Relaxed crystal structures

Nd4CuTe3 (Cmmm), relaxed in r2SCAN:
{"group": "Cmmm", "cell": {"a": 9.082, "b": 12.588, "c": 4.323}, "sites": [["Nd", "4g", 0.2733, 0, 0], ["Nd", "4j", 0, 0.2594, 0.5], ["Cu", "2c", 0.5, 0, 0.5], ["Te", "2d", 0, 0, 0.5], ["Te", "4e", 0.25, 0.25, 0]]}

Nd4CuTe3 (Pm-3m), relaxed in r2SCAN:
{"group": "Pm-3m", "cell": {"a": 6.288}, "sites": [["Cu", "1a", 0, 0, 0], ["Te", "3c", 0, 0.5, 0.5], ["Nd", "1b", 0.5, 0.5, 0.5], ["Nd", "3d", 0.5, 0, 0]]}
